Relaxed point defects in MgCdSi2P4 (I-4)

Each is one defect in a periodic cell, named by the atoms that it adds and removes. Nearby atoms may have rearranged, and its site needn't be the most stable one. Unless it was free, the lattice is the bulk crystal's, which may come from another functional.

Ag in place of one Cd atom (AgCd11Mg12P48Si24, charge -1), relaxed in r2SCAN:
96
Lattice="-5.7019 5.7019 -10.3545 -8.5529 -8.5529 -5.1773 -8.5529 8.5529 5.1773" pbc="T T T"
Mg -14.253 -2.809 -15.481
P -12.597 -1.404 -14.211
Ag -14.254 0.003 -12.945
P -12.85 1.662 -11.676
P -12.802 -4.012 -11.629
P -18.513 1.685 -11.63
Mg -11.408 -5.695 -10.358
Mg -17.064 -0.008 -10.407
Mg -11.452 0.005 -10.402
Si -14.24 2.839 -10.378
Si -19.956 2.857 -10.363
Si -8.56 2.85 -10.348
Mg -11.398 5.698 -10.346
P -9.724 -4.295 -9.077
P -13.092 -1.416 -9.08
P -15.421 1.409 -9.084
P -9.74 1.388 -9.097
P -18.789 4.292 -9.081
P -13.093 4.297 -9.086
P -7.391 4.294 -9.078
P -15.43 7.113 -9.081
P -9.716 7.099 -9.08
Cd -11.41 -2.849 -7.76
Si -14.254 0 -7.774
Si -8.563 -0.001 -7.765
Cd -17.101 2.849 -7.778
Cd -11.407 2.85 -7.782
Cd -5.7 2.865 -7.765
Si -19.965 5.72 -7.787
Si -14.255 5.704 -7.769
Cd -17.122 8.558 -7.769
Cd -11.391 8.551 -7.772
Si -8.538 5.709 -7.744
P -15.662 -1.169 -6.452
P -12.847 1.169 -6.457
P -7.145 1.168 -6.458
P -9.966 4.526 -6.454
P -18.553 6.869 -6.451
P -12.851 6.875 -6.453
P -7.106 6.892 -6.502
P -9.965 -6.867 -6.447
P -9.946 -1.185 -6.435
P -15.661 4.534 -6.449
P -15.666 10.235 -6.449
Si -11.396 -5.685 -5.154
Mg -14.25 -2.851 -5.182
Si -11.404 -0.005 -5.183
Si -5.705 -0.002 -5.177
Mg -14.253 2.849 -5.179
Mg -8.554 2.851 -5.181
Si -17.111 5.703 -5.177
Si -11.401 5.704 -5.182
Si -5.722 5.713 -5.201
Mg -14.257 8.555 -5.176
Mg -8.565 -2.898 -5.127
P -10.219 -4.3 -3.853
P -12.579 -1.437 -3.903
P -6.872 -1.447 -3.906
P -15.939 1.445 -3.904
P -10.238 1.444 -3.907
P -4.533 1.444 -3.906
P -12.571 4.261 -3.904
P -6.871 4.253 -3.911
P -15.939 7.147 -3.903
P -10.224 7.16 -3.924
P -12.574 9.965 -3.907
Si -11.399 -2.864 -2.61
Si -5.719 -2.857 -2.569
Cd -14.257 0.003 -2.579
Cd -8.558 -0.01 -2.588
Cd -2.851 0.005 -2.58
Si -17.107 2.851 -2.581
Si -11.403 2.851 -2.587
Si -5.705 2.852 -2.589
Cd -14.261 5.696 -2.584
Cd -8.55 5.706 -2.607
Si -11.4 8.555 -2.599
P -10.006 -1.688 -1.276
P -4.293 -1.681 -1.275
P -12.809 1.687 -1.269
P -7.109 1.677 -1.271
P -15.696 4.017 -1.272
P -9.993 4.027 -1.278
P -4.298 4.014 -1.273
P -12.808 7.386 -1.28
P -9.999 9.725 -1.276
Mg -11.407 -0.007 -0.007
Si -14.269 2.834 0.022
Si -8.553 2.853 0
Mg -11.412 5.699 0.003
Si -8.555 8.553 -0.002
P -13.096 4.305 1.272
P -7.384 4.299 1.276
P -9.726 7.107 1.272
Si -8.554 5.708 2.596
P -7.163 6.887 3.92

Ag in place of one Cd atom (AgCd11Mg12P48Si24, charge +1), relaxed in r2SCAN:
96
Lattice="-5.7019 5.7019 -10.3545 -8.5529 -8.5529 -5.1773 -8.5529 8.5529 5.1773" pbc="T T T"
Mg -14.266 -2.821 -15.448
P -12.569 -1.422 -14.117
Ag -14.252 0.006 -12.943
P -12.827 1.69 -11.757
P -12.794 -4.051 -11.622
P -18.542 1.698 -11.61
Si -14.235 -2.84 -10.404
Mg -17.084 0.006 -10.42
Mg -11.43 -0.002 -10.419
Si -14.268 2.847 -10.404
Si -8.563 2.827 -10.361
Mg -17.105 5.723 -10.33
P -9.712 -4.297 -9.066
P -13.082 -1.399 -9.109
P -15.421 1.399 -9.117
P -9.745 1.381 -9.093
P -18.779 4.297 -9.075
P -13.071 4.28 -9.116
P -7.405 4.271 -9.084
P -15.407 7.109 -9.079
P -9.757 7.098 -9.077
Cd -11.401 -2.838 -7.78
Si -14.255 0.001 -7.783
Si -8.57 -0.019 -7.754
Cd -17.083 2.845 -7.776
Cd -11.406 2.842 -7.772
Cd -5.71 2.842 -7.768
Si -14.247 5.681 -7.778
Si -8.589 5.671 -7.794
Cd -17.087 8.546 -7.761
Cd -11.421 8.561 -7.757
Si -19.92 5.674 -7.719
P -7.126 6.874 -6.583
P -12.852 1.163 -6.456
P -15.651 4.525 -6.45
P -12.845 6.853 -6.459
P -9.949 -6.864 -6.41
P -15.655 -1.161 -6.448
P -9.959 -1.196 -6.411
P -7.166 1.179 -6.449
P -9.957 4.516 -6.433
P -18.522 6.864 -6.433
P -15.653 10.232 -6.446
Si -17.097 0.012 -5.169
Si -11.412 0 -5.168
Si -5.694 0.023 -5.194
Mg -19.935 2.839 -5.157
Mg -14.249 2.848 -5.172
Si -17.083 5.693 -5.157
Si -11.401 5.701 -5.174
Mg -14.25 8.539 -5.182
Si -11.425 11.418 -5.152
Mg -8.552 -2.876 -5.101
Mg -8.554 2.849 -5.143
P -12.59 -1.439 -3.898
P -6.859 -1.416 -3.916
P -10.257 1.447 -3.883
P -15.935 1.458 -3.889
P -4.53 1.455 -3.893
P -12.58 4.265 -3.894
P -6.853 4.286 -3.919
P -15.926 7.147 -3.886
P -10.213 7.157 -3.926
P -12.579 9.952 -3.9
P -10.239 -4.276 -3.76
Si -5.672 -2.817 -2.628
Cd -14.267 0.009 -2.573
Cd -8.544 0.024 -2.592
Cd -2.84 0.022 -2.574
Si -17.1 2.858 -2.56
Si -11.422 2.861 -2.568
Si -5.673 2.883 -2.584
Cd -14.255 5.7 -2.563
Cd -8.549 5.712 -2.59
Si -11.383 8.562 -2.595
Si -11.439 -2.816 -2.544
P -4.294 -1.68 -1.268
P -10.006 -1.644 -1.274
P -7.106 1.725 -1.285
P -9.995 4.028 -1.274
P -12.798 7.397 -1.28
P -9.982 9.733 -1.277
P -12.831 1.684 -1.237
P -15.701 4.025 -1.231
P -4.264 4.04 -1.24
Mg -5.718 0.015 -0.036
Si -8.552 2.871 0.01
Mg -11.387 5.721 -0.011
Mg -5.711 5.703 0.007
Si -2.844 2.84 0.055
Si -14.259 2.869 0.058
P -13.052 4.311 1.279
P -7.39 4.315 1.293
P -9.724 7.125 1.28
Si -8.558 5.729 2.608
P -7.162 6.905 3.943

Ag in place of one Cd atom (AgCd11Mg12P48Si24, atomic moments summing to 0.5 μB), relaxed in r2SCAN:
96
Lattice="-5.7019 5.7019 -10.3545 -8.5529 -8.5529 -5.1773 -8.5529 8.5529 5.1773" pbc="T T T"
Mg -14.258 -2.815 -15.463
P -12.577 -1.414 -14.163
Ag -14.252 0.004 -12.941
P -12.834 1.681 -11.721
P -12.794 -4.035 -11.627
P -18.524 1.694 -11.621
Si -14.249 -2.844 -10.391
Mg -17.072 -0.001 -10.416
Mg -11.441 0 -10.417
Si -14.252 2.845 -10.393
Si -8.562 2.838 -10.351
Si -19.966 2.862 -10.349
Mg -17.106 5.711 -10.346
P -9.717 -4.296 -9.069
P -13.087 -1.405 -9.097
P -15.422 1.408 -9.102
P -9.749 1.385 -9.095
P -18.785 4.297 -9.081
P -13.083 4.287 -9.1
P -7.396 4.281 -9.081
P -15.419 7.113 -9.082
P -9.74 7.103 -9.078
Cd -11.405 -2.84 -7.773
Si -14.255 0.002 -7.779
Si -8.565 -0.01 -7.762
Cd -17.097 2.846 -7.778
Cd -11.405 2.85 -7.774
Cd -5.702 2.85 -7.768
Si -19.938 5.695 -7.751
Si -14.253 5.695 -7.774
Si -8.568 5.686 -7.777
Cd -17.102 8.553 -7.761
Cd -11.409 8.559 -7.762
P -15.659 -1.165 -6.453
P -12.849 1.17 -6.461
P -7.155 1.174 -6.454
P -15.655 4.525 -6.454
P -12.846 6.862 -6.456
P -7.118 6.873 -6.545
P -9.96 -6.868 -6.426
P -9.955 -1.188 -6.426
P -9.958 4.523 -6.442
P -18.536 6.865 -6.442
P -15.659 10.236 -6.444
Si -17.101 0.007 -5.176
Si -11.411 -0.002 -5.179
Si -5.697 0.013 -5.185
Mg -19.943 2.846 -5.169
Mg -14.25 2.848 -5.175
Mg -8.554 2.848 -5.16
Si -17.096 5.694 -5.17
Si -11.403 5.698 -5.175
Mg -14.254 8.546 -5.178
Si -11.4 -5.698 -5.14
Mg -8.559 -2.882 -5.113
P -12.586 -1.439 -3.905
P -6.864 -1.429 -3.911
P -15.935 1.45 -3.895
P -10.252 1.445 -3.896
P -4.527 1.451 -3.897
P -12.578 4.262 -3.893
P -6.865 4.274 -3.915
P -15.935 7.143 -3.896
P -10.216 7.155 -3.928
P -12.573 9.959 -3.907
P -10.233 -4.286 -3.803
Si -11.422 -2.833 -2.575
Si -5.69 -2.832 -2.603
Cd -14.26 0.004 -2.576
Cd -8.551 0.01 -2.592
Cd -2.845 0.009 -2.575
Si -17.104 2.852 -2.569
Si -11.414 2.855 -2.575
Si -5.69 2.869 -2.587
Cd -14.259 5.7 -2.573
Cd -8.551 5.708 -2.596
Si -11.39 8.557 -2.601
P -10.005 -1.666 -1.275
P -4.296 -1.682 -1.266
P -7.107 1.701 -1.277
P -15.702 4.025 -1.251
P -9.998 4.03 -1.276
P -4.279 4.032 -1.262
P -12.802 7.392 -1.281
P -9.99 9.726 -1.28
P -12.823 1.685 -1.249
Mg -5.709 0.005 -0.012
Si -14.264 2.858 0.039
Si -8.552 2.866 0.003
Mg -11.396 5.714 -0.003
Mg -5.705 5.704 -0.002
P -13.068 4.308 1.275
P -7.385 4.31 1.284
P -9.721 7.118 1.278
Si -8.556 5.719 2.604
P -7.161 6.899 3.931
